Relaxed point defects in CsMgP (P4/nmm)

Each is one defect in a periodic cell, named by the atoms that it adds and removes. Nearby atoms may have rearranged, and its site needn't be the most stable one. Unless it was free, the lattice is the bulk crystal's, which may come from another functional.

One P vacancy (Cs16Mg16P15, charge +3), relaxed in r2SCAN+rVV10:
47
Lattice="0 9.0042 -8.4079 9.0042 0 -8.4079 -9.0042 0 -8.4079" pbc="T T T"
Cs -1.193 7.81 -22.225
Cs 1.132 5.727 -19.892
P -1.132 7.87 -18.169
P 3.381 7.871 -18.167
P -1.103 3.352 -18.13
P -5.651 7.899 -18.13
Mg 1.129 3.684 -17.039
Mg -3.421 3.399 -16.771
Mg -5.603 5.581 -16.771
Mg -1.15 5.67 -16.772
Mg 3.403 5.668 -16.776
Mg 5.584 7.849 -16.775
Mg -3.332 7.853 -16.771
Mg 1.126 7.887 -16.805
P -3.376 5.626 -15.409
P 1.123 5.61 -15.432
P 5.627 5.626 -15.412
Cs -5.655 3.349 -13.762
Cs -1.185 3.433 -13.819
Cs 3.443 3.443 -13.816
Cs -5.569 7.817 -13.818
Cs -1.1 7.904 -13.765
Cs 3.354 7.898 -13.763
Cs -3.274 1.128 -11.482
Cs 5.527 1.118 -11.487
Cs 1.122 5.523 -11.482
Cs 1.126 1.123 -11.363
Cs -3.376 5.624 -11.394
Cs 5.628 5.626 -11.376
P -1.13 3.379 -9.76
P 3.383 3.38 -9.761
P -5.646 3.353 -9.721
P -1.106 7.896 -9.72
Mg -5.317 1.125 -8.63
Mg 7.571 1.121 -8.63
Mg 1.123 7.567 -8.63
Mg -1.116 1.124 -8.398
Mg 3.365 1.122 -8.398
Mg -3.333 3.401 -8.367
Mg 1.125 3.364 -8.397
Mg -1.153 5.582 -8.368
P -3.392 1.122 -7.022
P 1.125 1.123 -7.042
P 5.644 1.124 -7.025
P 1.126 5.641 -7.024
Cs -1.106 3.353 -5.355
Cs 1.128 1.123 -3.056

One interstitial P atom (Cs16Mg16P17, charge +1), relaxed in r2SCAN+rVV10:
49
Lattice="0 9.0042 -8.4079 9.0042 0 -8.4079 -9.0042 0 -8.4079" pbc="T T T"
Cs -1.078 7.887 -22.232
Cs 0.978 5.581 -19.755
P -5.628 7.843 -18.265
P 3.376 7.893 -18.17
P -1.095 3.351 -18.129
P -1.164 7.909 -18.125
Mg 1.189 3.427 -16.803
Mg -1.13 5.632 -16.77
Mg 3.374 5.676 -16.849
Mg -7.811 7.847 -16.798
Mg -3.45 7.847 -16.793
Mg 1.134 7.898 -16.816
Mg 5.618 7.899 -16.817
P 1.371 1.14 -15.471
P -3.366 5.593 -15.476
P 1.112 5.671 -15.475
P 5.637 5.671 -15.481
P 3.36 1.077 -14.363
Cs -5.625 3.314 -13.785
Cs -1.083 3.375 -13.83
Cs -1.175 7.888 -13.825
Cs 3.374 7.928 -13.786
Cs 3.381 4.08 -13.529
Cs -5.627 7.1 -13.483
Cs 1.264 1.128 -11.552
Cs 5.481 1.126 -11.553
Cs -3.312 1.127 -11.485
Cs 5.75 5.68 -11.353
Cs -3.229 5.58 -11.34
Cs 1.002 5.666 -11.349
P -5.631 3.424 -9.861
P 3.372 3.371 -9.761
P -1.164 3.347 -9.708
P -1.088 7.906 -9.719
Mg -5.633 1.132 -8.715
Mg -1.006 1.124 -8.507
Mg 7.761 1.127 -8.51
Mg 3.375 1.128 -8.419
Mg -3.449 3.423 -8.389
Mg 1.134 3.363 -8.403
Mg 5.615 3.363 -8.411
Mg -1.125 5.631 -8.362
Mg 3.376 5.59 -8.437
P 1.113 5.596 -7.07
P -3.645 1.143 -7.049
P 1.099 1.127 -7.024
P 5.652 1.128 -7.028
Cs -1.177 3.379 -5.414
Cs 1.06 1.126 -3.079

One interstitial P atom (Cs16Mg16P17, charge +3), relaxed in r2SCAN+rVV10:
49
Lattice="0 9.0042 -8.4079 9.0042 0 -8.4079 -9.0042 0 -8.4079" pbc="T T T"
Cs -1.124 7.901 -22.223
Cs 0.937 5.623 -19.765
P -5.644 7.826 -18.273
P 3.362 7.876 -18.155
P -1.099 3.343 -18.084
P -1.186 7.912 -18.072
Mg 1.181 3.494 -16.872
Mg -3.467 7.759 -16.861
Mg 3.357 5.678 -16.812
Mg 1.14 7.881 -16.776
Mg 5.576 7.881 -16.771
Mg -1.143 5.626 -16.721
P 1.476 1.124 -15.427
P -3.393 5.616 -15.441
P 1.109 5.631 -15.441
P 5.606 5.631 -15.432
P 3.351 1.122 -14.421
Cs -1.129 3.376 -13.808
Cs -1.152 7.866 -13.799
Cs -5.633 3.309 -13.734
Cs 3.356 7.94 -13.735
Cs 3.361 4.103 -13.443
Cs -5.638 7.143 -13.437
Cs -3.281 1.128 -11.497
Cs 1.239 1.123 -11.501
Cs 5.473 1.122 -11.506
Cs 5.78 5.643 -11.358
Cs -3.238 5.618 -11.318
Cs 0.956 5.618 -11.315
P -5.643 3.424 -9.866
P 3.354 3.375 -9.745
P -1.192 3.346 -9.637
P -1.092 7.899 -9.65
Mg -5.646 1.123 -8.817
Mg -0.922 1.12 -8.509
Mg 7.641 1.125 -8.527
Mg 3.361 1.123 -8.393
Mg 1.145 3.369 -8.353
Mg 5.58 3.37 -8.376
Mg -3.479 3.485 -8.44
Mg 3.362 5.572 -8.402
Mg 1.193 7.762 -8.448
Mg -1.142 5.625 -8.29
P -3.771 1.122 -7.01
P 1.108 1.123 -6.992
P 5.616 1.122 -7.002
P 1.113 5.623 -7.021
Cs -1.164 3.358 -5.398
Cs 1.005 1.117 -3.098

One interstitial P atom (Cs16Mg16P17, charge -1), relaxed in r2SCAN+rVV10:
49
Lattice="0 9.0042 -8.4079 9.0042 0 -8.4079 -9.0042 0 -8.4079" pbc="T T T"
Cs -1.021 7.934 -22.265
Cs 1.16 5.626 -19.899
P -1.114 3.365 -18.339
P -5.577 7.828 -18.322
P -1.074 7.866 -18.299
P 3.432 7.822 -18.168
Mg -1.105 5.624 -16.945
Mg -3.313 7.834 -16.938
Mg 1.152 7.881 -16.879
Mg -1.224 1.22 -16.774
Mg 1.031 3.475 -16.774
Mg 3.364 5.601 -16.756
Mg -7.716 7.717 -16.752
Mg 5.654 7.891 -16.756
P -3.341 5.592 -15.665
P 5.658 5.597 -15.457
P 1.09 5.726 -15.488
P 0.409 1.843 -14.954
P 1.92 0.331 -14.918
Cs 3.323 3.273 -13.856
Cs -5.61 3.324 -13.832
Cs -1.073 7.862 -13.833
Cs 3.381 7.873 -13.842
Cs -1.504 3.758 -13.574
Cs -5.172 7.418 -13.567
Cs 1.15 1.101 -11.56
Cs 5.655 5.6 -11.564
Cs -3.322 1.096 -11.479
Cs 5.627 1.091 -11.491
Cs 1.157 5.575 -11.48
Cs -3.339 5.59 -11.109
P 3.389 3.325 -9.892
P -1.116 3.367 -9.755
P -5.664 3.271 -9.619
P -1.02 7.914 -9.618
Mg -1.058 1.087 -8.468
Mg 3.374 1.099 -8.472
Mg 1.163 3.308 -8.468
Mg 5.631 3.356 -8.537
Mg 3.421 5.564 -8.53
Mg -5.466 0.963 -8.345
Mg -3.339 3.299 -8.341
Mg -1.048 5.589 -8.342
P -3.21 1.026 -7.073
P 1.159 1.092 -7.093
P 5.529 1.161 -7.081
P 1.224 5.46 -7.073
Cs -1.069 3.318 -5.43
Cs 1.16 1.091 -2.996

One interstitial P atom (Cs16Mg16P17, charge +2, atomic moments summing to 0.5 μB), relaxed in r2SCAN+rVV10:
49
Lattice="0 9.0042 -8.4079 9.0042 0 -8.4079 -9.0042 0 -8.4079" pbc="T T T"
Cs -1.11 7.889 -22.218
Cs 0.957 5.597 -19.75
P -5.642 7.828 -18.266
P 3.362 7.881 -18.157
P -1.1 3.345 -18.091
P -1.185 7.906 -18.086
Mg 1.184 3.448 -16.82
Mg 3.358 5.673 -16.824
Mg -3.47 7.804 -16.816
Mg 1.132 7.882 -16.785
Mg 5.588 7.884 -16.781
Mg -1.142 5.625 -16.732
P 1.424 1.119 -15.435
P -3.389 5.602 -15.445
P 1.105 5.647 -15.444
P 5.612 5.647 -15.444
P 3.353 1.122 -14.393
Cs -5.64 3.313 -13.751
Cs -1.112 3.372 -13.809
Cs -1.172 7.878 -13.806
Cs 3.358 7.937 -13.751
Cs 3.361 4.103 -13.461
Cs -5.641 7.145 -13.46
Cs -3.303 1.126 -11.486
Cs 1.24 1.121 -11.51
Cs 5.478 1.124 -11.511
Cs -3.245 5.601 -11.321
Cs 0.964 5.642 -11.321
Cs 5.763 5.658 -11.342
P -5.646 3.422 -9.859
P -1.19 3.345 -9.662
P 3.357 3.369 -9.748
P -1.094 7.903 -9.667
Mg -5.646 1.123 -8.771
Mg -0.961 1.12 -8.507
Mg 7.682 1.125 -8.512
Mg 3.36 1.123 -8.4
Mg -3.477 3.445 -8.402
Mg 1.133 3.366 -8.37
Mg 5.588 3.368 -8.38
Mg 3.362 5.577 -8.415
Mg 1.191 7.804 -8.405
Mg -1.142 5.625 -8.314
P -3.717 1.127 -7.021
P 1.099 1.121 -7
P 5.623 1.125 -7.003
P 1.108 5.605 -7.035
Cs -1.177 3.365 -5.4
Cs 1.022 1.119 -3.08

One interstitial Cs atom (Cs17Mg16P16, charge +1), relaxed in r2SCAN+rVV10:
49
Lattice="0 9.0042 -8.4079 9.0042 0 -8.4079 -9.0042 0 -8.4079" pbc="T T T"
Cs -1.17 7.801 -22.261
Cs 1.051 5.579 -19.781
P 3.377 7.906 -18.321
P -1.036 3.376 -18.099
P -5.626 7.887 -18.139
P -1.212 7.876 -18.098
Mg 3.378 5.698 -16.941
Mg 1.118 7.93 -16.886
Mg 5.639 7.93 -16.887
Mg -1.124 5.626 -16.817
Mg -1.052 1.124 -16.693
Mg 1.179 3.386 -16.747
Mg -7.825 7.867 -16.748
Mg -3.428 7.867 -16.747
P -3.376 5.537 -15.537
P 1.127 5.716 -15.535
P 5.629 5.715 -15.535
P 1.156 1.123 -15.314
Cs -1.168 3.451 -13.852
Cs -1.083 7.801 -13.852
Cs -5.628 3.279 -13.839
Cs 3.378 4.133 -13.834
Cs -5.629 7.121 -13.837
Cs 3.377 7.975 -13.839
Cs 3.378 1.124 -12.612
Cs -3.47 1.123 -11.386
Cs 0.371 1.121 -11.389
Cs 6.385 1.125 -11.39
Cs -3.3 5.58 -11.374
Cs 1.052 5.669 -11.374
Cs 5.706 5.674 -11.374
P 3.378 3.345 -9.912
P -5.627 3.365 -9.731
P -1.213 3.375 -9.689
P -1.035 7.877 -9.69
Mg 3.378 1.123 -8.543
Mg 1.116 3.322 -8.478
Mg 5.639 3.322 -8.478
Mg 3.377 5.553 -8.534
Mg -1.125 5.626 -8.409
Mg -5.627 1.124 -8.274
Mg -1.197 1.123 -8.285
Mg -3.428 3.385 -8.339
P 1.137 1.125 -7.086
P 5.619 1.123 -7.086
P 1.126 5.538 -7.128
P -3.406 1.124 -6.905
Cs -1.078 3.452 -5.445
Cs 1.223 1.124 -2.977

One interstitial Mg atom (Cs16Mg17P16, charge +2), relaxed in r2SCAN+rVV10:
49
Lattice="0 9.0042 -8.4079 9.0042 0 -8.4079 -9.0042 0 -8.4079" pbc="T T T"
Cs -1.087 7.919 -22.272
Cs 1.097 5.707 -19.902
P -1.24 3.387 -18.276
P -5.622 7.752 -18.291
P 3.37 7.925 -18.201
P -1.119 7.891 -18.05
Mg 0.935 3.396 -17.101
Mg 3.392 5.732 -16.96
Mg -3.402 3.377 -16.783
Mg -1.145 5.602 -16.787
Mg -3.409 7.858 -16.797
Mg 1.156 7.877 -16.775
Mg 5.606 7.878 -16.778
Mg 3.23 3.163 -15.722
P 1.278 1.27 -15.567
P 1.256 5.444 -15.493
P 5.526 5.523 -15.476
P -3.372 5.639 -15.419
Cs -1.148 7.877 -13.863
Cs -5.629 3.38 -13.76
Cs -1.055 3.358 -13.805
Cs 3.375 7.818 -13.783
Cs -5.647 7.953 -13.807
Cs 3.473 3.522 -12.88
Cs -3.295 1.098 -11.501
Cs -3.342 5.673 -11.496
Cs 5.681 1.003 -11.373
Cs 1.071 1.063 -11.364
Cs 0.98 5.701 -11.38
Cs 5.804 5.793 -11.394
P -5.639 3.365 -9.863
P -1.072 3.375 -9.805
P 3.361 3.36 -9.661
P -1.128 7.883 -9.685
Mg -5.62 0.919 -8.728
Mg -3.261 3.405 -8.575
Mg 3.373 1.125 -8.351
Mg -1.128 1.161 -8.376
Mg 7.857 1.156 -8.419
Mg 1.125 3.377 -8.354
Mg -1.127 5.611 -8.372
Mg 3.373 5.599 -8.379
Mg 1.151 7.856 -8.421
P -3.578 1.27 -7.102
P 1.103 1.111 -6.995
P 5.652 1.116 -7.012
P 1.113 5.654 -7.014
Cs -1.197 3.377 -5.38
Cs 1.055 1.069 -3.132

P in place of one Cs atom (Cs15Mg16P17, charge +2), loosely relaxed in r2SCAN+rVV10:
48
Lattice="0 9.0042 -8.4079 9.0042 0 -8.4079 -9.0042 0 -8.4079" pbc="T T T"
Cs -0.961 8.114 -22.036
Cs 1.131 5.591 -19.898
P -1.187 3.336 -18.267
P 3.472 7.793 -18.255
P -5.653 7.826 -18.235
P -1.208 7.804 -18.242
Mg 1.131 7.788 -17.135
Mg 1.13 3.379 -16.91
Mg -1.147 5.582 -16.898
Mg 3.396 5.583 -16.885
Mg -3.427 7.806 -16.868
Mg 5.68 7.808 -16.856
Mg -7.879 7.93 -16.859
Mg -3.285 3.314 -16.749
Mg -5.675 5.73 -16.737
P 1.128 1.156 -15.602
P 1.124 5.635 -15.577
P -3.428 5.55 -15.513
P 5.675 5.553 -15.477
Cs -1.107 7.834 -13.948
Cs 3.351 7.829 -13.932
Cs -0.96 3.248 -13.768
Cs -5.536 3.339 -13.764
Cs 3.18 3.23 -13.732
Cs -5.751 8.076 -13.662
Cs -3.373 1.064 -11.479
Cs 5.627 1.055 -11.488
Cs -3.28 5.577 -11.482
Cs 5.553 5.591 -11.499
Cs 1.113 5.683 -11.524
P 1.135 1.983 -9.853
P -5.564 3.338 -9.847
P -0.797 3.286 -9.801
P 3.056 3.297 -9.799
P -1.101 7.825 -9.825
Mg -1.283 0.99 -8.534
Mg 3.536 0.979 -8.535
Mg -5.634 1.091 -8.477
Mg 7.887 1.089 -8.483
Mg -3.491 3.318 -8.307
Mg -1.083 5.739 -8.304
Mg 1.124 3.712 -8.042
P 1.13 1.205 -7.573
P -3.385 1.08 -7.084
P 5.636 1.08 -7.09
P 1.122 5.801 -6.867
Cs -1.21 3.331 -5.353
Cs 1.13 1.092 -3.056

P in place of one Cs atom (Cs15Mg16P17, charge -2), relaxed in r2SCAN+rVV10:
48
Lattice="0 9.0042 -8.4079 9.0042 0 -8.4079 -9.0042 0 -8.4079" pbc="T T T"
Cs -1.038 7.964 -22.14
Cs 1.127 5.615 -19.84
P -1.119 3.366 -18.22
P 3.411 7.692 -18.163
P -1.176 7.825 -18.199
P -5.637 7.883 -18.221
Mg 1.093 3.36 -16.855
Mg 1.108 7.882 -16.929
Mg -3.299 3.329 -16.767
Mg -1.153 5.603 -16.808
Mg 3.373 5.573 -16.774
Mg -5.674 5.703 -16.767
Mg -3.4 7.849 -16.808
Mg 5.603 7.819 -16.82
P 1.091 1.089 -15.59
P 1.085 5.605 -15.467
P -3.41 5.593 -15.438
P 5.616 5.615 -15.36
Cs -5.688 3.318 -13.92
Cs 3.329 7.899 -13.856
Cs 3.303 3.302 -13.793
Cs -1.143 7.861 -13.818
Cs -0.861 3.14 -13.578
Cs -5.862 8.144 -13.576
Cs -3.433 5.569 -11.497
Cs 5.652 5.648 -11.497
Cs -3.388 1.122 -11.433
Cs 5.507 1.186 -11.428
Cs 1.189 5.498 -11.427
P 2.179 2.171 -10.792
P -5.656 3.345 -9.77
P -1.31 3.409 -9.754
P -1.168 7.834 -9.833
P 3.572 3.569 -9.734
Mg 3.222 1.057 -8.678
Mg 1.059 3.215 -8.682
Mg -1.122 1.105 -8.521
Mg 7.843 1.08 -8.47
Mg 1.083 7.841 -8.469
Mg -5.643 1.091 -8.447
Mg -3.429 3.371 -8.365
Mg -1.182 5.6 -8.411
P -3.397 1.084 -7.06
P 1.102 1.101 -7.07
P 5.604 1.076 -7.098
P 1.078 5.603 -7.096
Cs -1.104 3.329 -5.448
Cs 1.11 1.106 -3.018

P in place of one Cs atom (Cs15Mg16P17, charge -4), loosely relaxed in r2SCAN+rVV10:
48
Lattice="0 9.0042 -8.4079 9.0042 0 -8.4079 -9.0042 0 -8.4079" pbc="T T T"
Cs -0.858 8.146 -21.911
Cs 1.138 5.612 -19.833
P -1.123 3.371 -18.184
P -5.628 7.88 -18.184
P -1.329 7.668 -18.116
P 3.59 7.665 -18.134
Mg 1.122 8.098 -17.39
Mg -1.127 1.123 -16.801
Mg 1.131 3.39 -16.811
Mg -7.878 7.873 -16.805
Mg -3.333 3.379 -16.689
Mg -1.15 5.575 -16.698
Mg 3.41 5.581 -16.701
Mg -5.612 5.671 -16.695
Mg -3.422 7.862 -16.695
Mg 5.674 7.863 -16.693
P 1.133 1.132 -15.606
P 1.131 5.571 -15.425
P -3.378 5.623 -15.258
P 5.629 5.627 -15.237
Cs -5.749 3.245 -13.999
Cs -1.012 8.002 -13.99
Cs 3.274 7.997 -13.962
Cs -0.852 3.107 -13.509
Cs 3.116 3.115 -13.507
Cs -5.896 8.153 -13.512
Cs -3.374 5.627 -11.536
Cs 5.627 5.625 -11.48
Cs -3.389 1.133 -11.423
Cs 5.655 1.117 -11.42
Cs 1.12 5.651 -11.425
P 1.116 1.121 -11.008
P -5.624 3.376 -9.786
P -1.122 7.881 -9.783
P -1.337 3.591 -9.727
P 3.579 3.575 -9.706
Mg -0.84 1.118 -9.052
Mg 3.059 1.114 -9.092
Mg 1.117 3.115 -9.035
Mg -5.616 1.129 -8.401
Mg -3.417 3.397 -8.289
Mg -1.149 5.675 -8.29
P 1.122 1.12 -7.248
P -3.453 1.13 -6.999
P 5.727 1.119 -6.98
P 1.121 5.706 -6.998
Cs -1.014 3.264 -5.556
Cs 1.128 1.124 -2.937

P in place of one Cs atom (Cs15Mg16P17, charge +1, atomic moments summing to 0.4 μB), loosely relaxed in r2SCAN+rVV10:
48
Lattice="0 9.0042 -8.4079 9.0042 0 -8.4079 -9.0042 0 -8.4079" pbc="T T T"
Cs -0.982 8.038 -22.113
Cs 1.133 5.635 -19.875
P -1.161 3.341 -18.251
P -5.629 7.827 -18.238
P -1.148 7.814 -18.207
P 3.409 7.811 -18.203
Mg 1.128 3.353 -16.893
Mg -1.123 5.591 -16.864
Mg 3.377 5.592 -16.852
Mg -3.387 7.824 -16.879
Mg 1.129 7.835 -16.934
Mg 5.64 7.831 -16.861
Mg -3.21 3.319 -16.71
P 1.13 1.107 -15.598
P -3.449 5.548 -15.533
P 1.123 5.585 -15.516
P 5.698 5.551 -15.512
Cs -1.179 7.836 -13.893
Cs 3.425 7.83 -13.871
Cs -0.949 3.217 -13.749
Cs 3.195 3.221 -13.734
Cs -5.556 3.323 -13.741
Cs -5.748 8.02 -13.737
Cs 1.117 5.872 -11.575
Cs -3.349 5.601 -11.474
Cs 5.611 5.59 -11.471
Cs -3.317 1.074 -11.427
Cs 5.569 1.076 -11.424
P 1.116 2.542 -10.694
P -0.799 3.325 -9.856
P 3.034 3.324 -9.858
P -5.586 3.345 -9.838
P -1.125 7.831 -9.825
Mg -1.034 1.012 -8.468
Mg 3.29 1.013 -8.458
Mg -5.632 1.081 -8.492
Mg 7.887 1.078 -8.486
Mg 1.126 7.88 -8.463
Mg -1.047 5.671 -8.379
Mg 3.295 5.665 -8.395
Mg -3.532 3.323 -8.3
Mg 1.124 3.375 -8.071
P -3.345 1.093 -7.137
P 5.6 1.099 -7.119
P 1.127 1.065 -6.982
P 1.125 5.655 -6.958
Cs -1.195 3.314 -5.32
Cs 1.127 1.085 -3.059

P in place of one Cs atom (Cs15Mg16P17, charge -1, atomic moments summing to 0.4 μB), relaxed in r2SCAN+rVV10:
48
Lattice="0 9.0042 -8.4079 9.0042 0 -8.4079 -9.0042 0 -8.4079" pbc="T T T"
Cs -1.023 7.979 -22.147
Cs 1.119 5.631 -19.851
P -1.152 3.365 -18.229
P -1.169 7.832 -18.201
P 3.401 7.775 -18.18
P -5.637 7.85 -18.229
Mg 1.095 3.364 -16.872
Mg 1.102 7.898 -16.924
Mg -3.302 3.334 -16.754
Mg -1.151 5.608 -16.825
Mg 3.368 5.589 -16.802
Mg -5.668 5.701 -16.754
Mg 5.611 7.834 -16.829
Mg -3.394 7.852 -16.825
P 1.095 1.093 -15.605
P -3.42 5.584 -15.457
P 1.094 5.609 -15.49
P 5.62 5.617 -15.409
Cs -5.669 3.335 -13.851
Cs 3.295 3.293 -13.796
Cs -1.149 7.855 -13.838
Cs 3.336 7.861 -13.832
Cs -0.908 3.162 -13.647
Cs -5.842 8.1 -13.645
Cs -3.415 5.587 -11.493
Cs 5.658 5.655 -11.504
Cs -3.37 1.115 -11.443
Cs 5.546 1.131 -11.448
Cs 1.134 5.54 -11.448
P 2.096 2.089 -10.704
P -5.645 3.356 -9.793
P -1.225 3.398 -9.772
P 3.492 3.491 -9.76
P -1.163 7.838 -9.836
Mg -5.639 1.093 -8.464
Mg -1.104 1.099 -8.516
Mg 3.254 1.051 -8.508
Mg 7.848 1.085 -8.481
Mg 1.055 3.252 -8.508
Mg 1.088 7.846 -8.481
Mg -3.412 3.366 -8.394
Mg -1.168 5.608 -8.421
P -3.393 1.092 -7.082
P 5.598 1.089 -7.092
P 1.092 5.596 -7.092
P 1.099 1.097 -7.003
Cs -1.141 3.336 -5.424
Cs 1.11 1.106 -3.036

P in place of one Cs atom (Cs15Mg16P17, charge -3, atomic moments summing to 0.4 μB), loosely relaxed in r2SCAN+rVV10:
48
Lattice="0 9.0042 -8.4079 9.0042 0 -8.4079 -9.0042 0 -8.4079" pbc="T T T"
Cs -0.888 8.085 -22.029
Cs 1.133 5.641 -19.843
P -1.145 3.368 -18.2
P -5.59 7.873 -18.211
P -1.2 7.686 -18.094
P 3.451 7.712 -18.125
Mg 1.14 3.372 -16.867
Mg 1.125 7.75 -16.862
Mg -1.119 1.12 -16.812
Mg -3.388 3.315 -16.703
Mg -1.179 5.538 -16.716
Mg 3.436 5.555 -16.728
Mg -5.57 5.695 -16.725
Mg -3.363 7.911 -16.707
Mg 5.611 7.936 -16.707
P 1.145 1.122 -15.656
P 1.137 5.568 -15.414
P -3.38 5.619 -15.302
P 5.625 5.636 -15.301
Cs -5.633 3.225 -13.917
Cs -1.11 8.009 -13.912
Cs 3.375 8.016 -13.906
Cs 3.144 3.142 -13.606
Cs -0.907 3.183 -13.64
Cs -5.861 8.11 -13.611
Cs -3.369 5.63 -11.488
Cs 5.632 5.622 -11.486
Cs -3.254 1.129 -11.386
Cs 5.575 1.125 -11.369
Cs 1.126 5.598 -11.433
P 1.007 1.138 -11.315
P -5.59 3.375 -9.804
P -1.147 7.885 -9.797
P 3.459 3.537 -9.7
P -1.2 3.571 -9.697
Mg 2.665 1.125 -9.334
Mg -0.53 1.123 -9.208
Mg 1.123 3.504 -8.454
Mg 1.136 7.878 -8.463
Mg -5.603 1.124 -8.423
Mg -3.361 3.341 -8.301
Mg -1.179 5.717 -8.309
P 1.121 1.125 -7.207
P 1.132 5.688 -7.002
P -3.51 1.127 -6.947
P 5.805 1.118 -6.92
Cs -1.116 3.254 -5.498
Cs 1.135 1.12 -2.972

P in place of one Cs atom (Cs15Mg16P17, charge +3, atomic moments summing to 0.5 μB), loosely relaxed in r2SCAN+rVV10:
48
Lattice="0 9.0042 -8.4079 9.0042 0 -8.4079 -9.0042 0 -8.4079" pbc="T T T"
Cs -0.983 8.061 -22.163
Cs 1.179 5.629 -19.897
P -1.086 3.444 -18.287
P 3.468 7.782 -18.226
P -5.58 7.905 -18.248
P -1.042 8.218 -18.233
Mg -3.299 3.415 -16.915
Mg 1.153 3.373 -16.905
Mg -5.57 5.705 -16.865
Mg 1.244 7.717 -16.929
Mg 5.7 7.833 -16.898
Mg -1.063 5.532 -16.757
Mg 3.433 5.557 -16.85
Mg -3.488 7.932 -16.746
P 1.08 1.126 -15.624
P 1.161 5.614 -15.501
P 5.698 5.579 -15.488
P -3.309 5.672 -15.533
Cs -5.595 3.365 -13.955
Cs 3.409 7.891 -13.936
Cs -0.995 3.213 -13.781
Cs -1.111 7.784 -13.764
Cs -5.836 8.026 -13.674
Cs 3.13 3.19 -13.64
Cs -3.442 1.136 -11.525
Cs 5.665 1.122 -11.511
Cs -3.33 5.518 -11.482
Cs 1.173 5.627 -11.466
Cs 5.67 5.72 -11.498
P -1.084 7.81 -9.86
P 0.256 1.123 -9.85
P -1.048 3.049 -9.809
P -5.585 3.352 -9.829
P 3.445 3.458 -9.799
Mg 3.395 1.114 -8.75
Mg 7.885 1.13 -8.56
Mg -5.676 1.122 -8.467
Mg 1.224 3.535 -8.514
Mg 1.158 7.885 -8.494
Mg -3.497 3.326 -8.314
Mg -1.07 5.725 -8.327
Mg -1.48 1.126 -8.047
P 1.023 1.123 -7.569
P 5.606 1.125 -7.245
P 1.163 5.644 -7.091
P -3.566 1.124 -6.867
Cs -1.099 3.456 -5.352
Cs 1.166 1.127 -3.062

P in place of one Mg atom (Cs16Mg15P17, charge +1), relaxed in r2SCAN+rVV10:
48
Lattice="0 9.0042 -8.4079 9.0042 0 -8.4079 -9.0042 0 -8.4079" pbc="T T T"
Cs -1.093 7.89 -22.212
Cs 1.146 5.624 -19.834
P -1.121 3.383 -18.186
P -1.133 7.875 -18.187
P 3.377 7.883 -18.172
P -5.635 7.874 -18.129
Mg 1.112 3.428 -16.828
Mg -1.127 5.629 -16.811
Mg 3.379 5.678 -16.77
Mg -3.368 7.832 -16.829
Mg 1.12 7.883 -16.813
Mg 5.631 7.883 -16.817
P 1.264 1.12 -15.567
P -3.374 5.62 -15.439
P 1.119 5.637 -15.437
P 5.633 5.639 -15.442
Cs -5.633 3.354 -13.794
Cs -1.102 3.356 -13.799
Cs 3.369 3.388 -13.808
Cs -5.621 7.87 -13.807
Cs -1.15 7.902 -13.799
Cs 3.377 7.906 -13.794
Cs -3.402 1.118 -11.397
Cs 1.158 1.127 -11.428
Cs 5.597 1.122 -11.429
Cs -3.385 5.607 -11.427
Cs 5.606 5.635 -11.428
Cs 1.132 5.65 -11.425
P -1.13 3.38 -9.776
P 3.374 3.37 -9.765
P -1.122 7.874 -9.777
P -5.62 3.377 -9.713
P -5.63 1.131 -8.459
Mg -1.113 1.128 -8.469
Mg 7.863 1.123 -8.473
Mg 3.375 1.125 -8.402
Mg -3.36 3.429 -8.416
Mg 1.12 3.374 -8.407
Mg 5.63 3.373 -8.407
Mg -1.125 5.628 -8.404
Mg 3.371 5.578 -8.367
Mg 1.111 7.826 -8.422
P -3.519 1.134 -7.154
P 1.096 1.128 -7.047
P 5.655 1.124 -7.048
P 1.119 5.619 -7.033
Cs -1.16 3.366 -5.395
Cs 1.15 1.13 -2.992

Cs in place of one P atom (Cs17Mg16P15, charge +2), relaxed in r2SCAN+rVV10:
48
Lattice="0 9.0042 -8.4079 9.0042 0 -8.4079 -9.0042 0 -8.4079" pbc="T T T"
Cs -1.478 7.553 -22.118
Cs 1.133 5.739 -19.903
P -1.159 3.43 -18.347
P -5.588 7.859 -18.33
P -1.123 7.895 -18.145
P 3.381 7.901 -18.115
Mg 1.131 3.401 -17.108
Mg -3.346 3.388 -16.852
Mg -1.116 5.625 -16.879
Mg 3.363 5.625 -16.868
Mg -3.384 7.888 -16.867
Mg -5.616 5.663 -16.841
Mg 1.122 7.846 -16.758
Mg 5.64 7.891 -16.849
P 1.123 5.493 -15.494
P -3.357 5.634 -15.521
P 5.609 5.622 -15.53
Cs 1.069 0.877 -14.319
Cs -5.602 3.401 -13.813
Cs -1.337 3.629 -13.775
Cs 3.559 3.581 -13.827
Cs -1.127 7.872 -13.814
Cs 3.375 7.87 -13.812
Cs -5.29 7.585 -13.709
Cs -3.263 1.147 -11.495
Cs 5.513 1.151 -11.492
Cs 1.136 5.508 -11.497
Cs 5.575 5.588 -11.388
Cs -3.347 5.617 -11.332
Cs 1.144 1.184 -10.936
P -5.588 3.428 -9.939
P -1.157 7.859 -9.923
P -1.114 3.392 -9.681
P 3.381 3.395 -9.692
Mg 7.833 1.152 -8.751
Mg 1.13 7.813 -8.784
Mg -5.589 1.153 -8.73
Mg -3.394 3.374 -8.447
Mg -1.125 5.655 -8.428
Mg -1.171 1.128 -8.338
Mg 3.433 1.138 -8.326
Mg 1.132 3.446 -8.314
P -3.54 1.123 -7.076
P 5.814 1.128 -7.067
P 1.128 5.841 -7.058
P 1.129 1.139 -7.025
Cs -1.147 3.391 -5.4
Cs 1.129 1.146 -3.174
